Relaxed structures: P63/mmc C(0001) on Fm-3m CeO2(111)

7 cells of C(0001) on 3 of CeO2(111), with [5-4-10] along [1-21]; the film is strained by +2.2% and +2.2% in the plane and +0.4% along its normal. The learned potential PET-MAD placed the film on the substrate, for up to three pairs of terminations. DFT then relaxed up to 6 Å on each side of the interface, with the rest of the substrate held and the rest of the film rigid, and the same atoms of each slab alone.

The interface (C56Ce18O36), relaxed in r2SCAN+rVV10:
110
Lattice="0 6.6408 0 -5.7511 -3.3204 0 0 0 44.8" pbc="T T F"
O -3.83 0.001 7.034
O -5.747 3.322 7.034
O -1.913 3.322 7.034
Ce -5.749 1.106 7.789
Ce -1.915 1.106 7.789
Ce -3.832 4.427 7.789
O -5.749 -1.106 8.587
O -1.915 -1.106 8.587
O -3.832 2.215 8.587
O -3.833 -2.213 10.108
O -5.75 1.108 10.108
O -1.916 1.108 10.108
Ce -1.919 -1.105 10.904
Ce -3.836 2.216 10.904
Ce -0.002 2.216 10.904
O -3.834 0 11.678
O 0 0 11.678
O -1.917 3.32 11.678
O -1.917 -1.107 13.241
O -3.834 2.214 13.241
O 0 2.214 13.241
Ce -3.834 0 14.024
Ce 0 0 14.024
Ce -1.917 3.32 14.024
O -3.834 -2.214 14.806
O -1.917 1.107 14.806
O 0 4.427 14.806
O -3.834 0 16.371
O 0 0 16.371
O -1.917 3.32 16.371
Ce -3.834 -2.214 17.154
Ce -1.917 1.107 17.154
Ce 0 4.427 17.154
O -1.917 -1.107 17.937
O -3.834 2.214 17.937
O 0 2.214 17.937
O -3.834 -2.214 19.509
O -1.917 1.107 19.509
O 0 4.427 19.509
Ce -1.916 -1.107 20.293
Ce -3.834 2.214 20.295
Ce 0 2.213 20.293
O -3.834 -0.001 21.092
O 0 0 21.092
O -1.916 3.32 21.092
O -1.917 -1.107 22.614
O -3.833 2.213 22.617
O 0 2.214 22.614
Ce -3.834 -0.002 23.405
Ce -0.003 0.002 23.41
Ce -1.915 3.322 23.405
O -3.835 -2.209 24.162
O -1.912 1.104 24.162
O -0.003 4.425 24.162
C -3.488 -1.437 27.238
C -4.856 -0.961 27.234
C -2.392 -0.488 27.233
C -5.131 0.46 27.236
C -2.666 0.934 27.238
C -4.033 1.41 27.235
C -0.202 1.409 27.227
C -1.57 1.884 27.233
C -4.309 2.832 27.226
C -5.678 3.307 27.221
C -1.845 3.306 27.23
C -3.213 3.783 27.231
C -0.748 4.257 27.234
C -1.024 5.677 27.227
C -4.575 -2.384 30.633
C -4.85 -0.962 30.631
C -2.385 -0.487 30.631
C -3.753 -0.012 30.63
C -1.288 0.463 30.632
C -4.028 1.41 30.632
C -5.396 1.886 30.632
C -1.563 1.885 30.632
C -2.932 2.36 30.633
C -0.467 2.834 30.632
C -5.671 3.307 30.633
C -3.207 3.782 30.633
C -0.741 4.256 30.632
C -2.11 4.731 30.632
C -3.395 -1.439 33.992
C -4.764 -0.965 33.992
C -2.3 -0.49 33.992
C -5.038 0.458 33.992
C -2.573 0.933 33.992
C -3.943 1.407 33.992
C -0.109 1.407 33.992
C -1.478 1.881 33.992
C -4.217 2.83 33.992
C -5.586 3.304 33.992
C -1.752 3.304 33.992
C -3.121 3.779 33.992
C -0.656 4.253 33.992
C -0.93 5.676 33.992
C -4.48 -2.382 37.534
C -4.754 -0.96 37.534
C -2.289 -0.485 37.534
C -3.659 -0.011 37.534
C -1.194 0.463 37.534
C -3.933 1.412 37.534
C -5.302 1.887 37.534
C -1.468 1.887 37.534
C -2.837 2.361 37.534
C -0.372 2.835 37.534
C -5.576 3.31 37.534
C -3.111 3.784 37.534
C -0.646 4.258 37.534
C -2.015 4.733 37.534

The strained slab of P63/mmc C(0001) alone (C56), relaxed in r2SCAN+rVV10:
56
Lattice="0 6.6408 0 -5.7511 -3.3204 0 0 0 24" pbc="T T F"
C -3.405 -1.435 6.948
C -4.773 -0.959 6.951
C -2.31 -0.483 6.951
C -5.048 0.463 6.951
C -2.58 0.94 6.954
C -3.95 1.412 6.953
C -0.118 1.411 6.955
C -1.485 1.891 6.958
C -4.225 2.834 6.952
C -5.593 3.31 6.953
C -1.759 3.313 6.954
C -3.129 3.785 6.952
C -0.664 4.264 6.951
C -0.941 5.685 6.953
C -4.552 -2.396 10.351
C -4.826 -0.974 10.352
C -2.363 -0.5 10.353
C -3.73 -0.023 10.351
C -1.266 0.45 10.353
C -4 1.401 10.353
C -5.368 1.875 10.351
C -1.535 1.873 10.354
C -2.903 2.35 10.353
C -0.442 2.826 10.352
C -5.649 3.296 10.353
C -3.183 3.77 10.352
C -0.716 4.249 10.353
C -2.086 4.719 10.352
C -3.402 -1.431 13.751
C -4.772 -0.957 13.75
C -2.307 -0.483 13.75
C -5.045 0.466 13.751
C -2.581 0.94 13.751
C -3.95 1.415 13.75
C -0.116 1.415 13.751
C -1.485 1.889 13.75
C -4.224 2.838 13.751
C -5.593 3.312 13.75
C -1.759 3.312 13.751
C -3.128 3.786 13.75
C -0.664 4.261 13.75
C -0.938 5.684 13.751
C -4.488 -2.375 17.292
C -4.761 -0.952 17.292
C -2.297 -0.477 17.292
C -3.666 -0.003 17.292
C -1.201 0.471 17.292
C -3.94 1.42 17.292
C -5.309 1.894 17.292
C -1.475 1.894 17.292
C -2.844 2.369 17.292
C -0.38 2.843 17.292
C -5.583 3.317 17.292
C -3.118 3.792 17.292
C -0.654 4.266 17.292
C -2.023 4.74 17.292
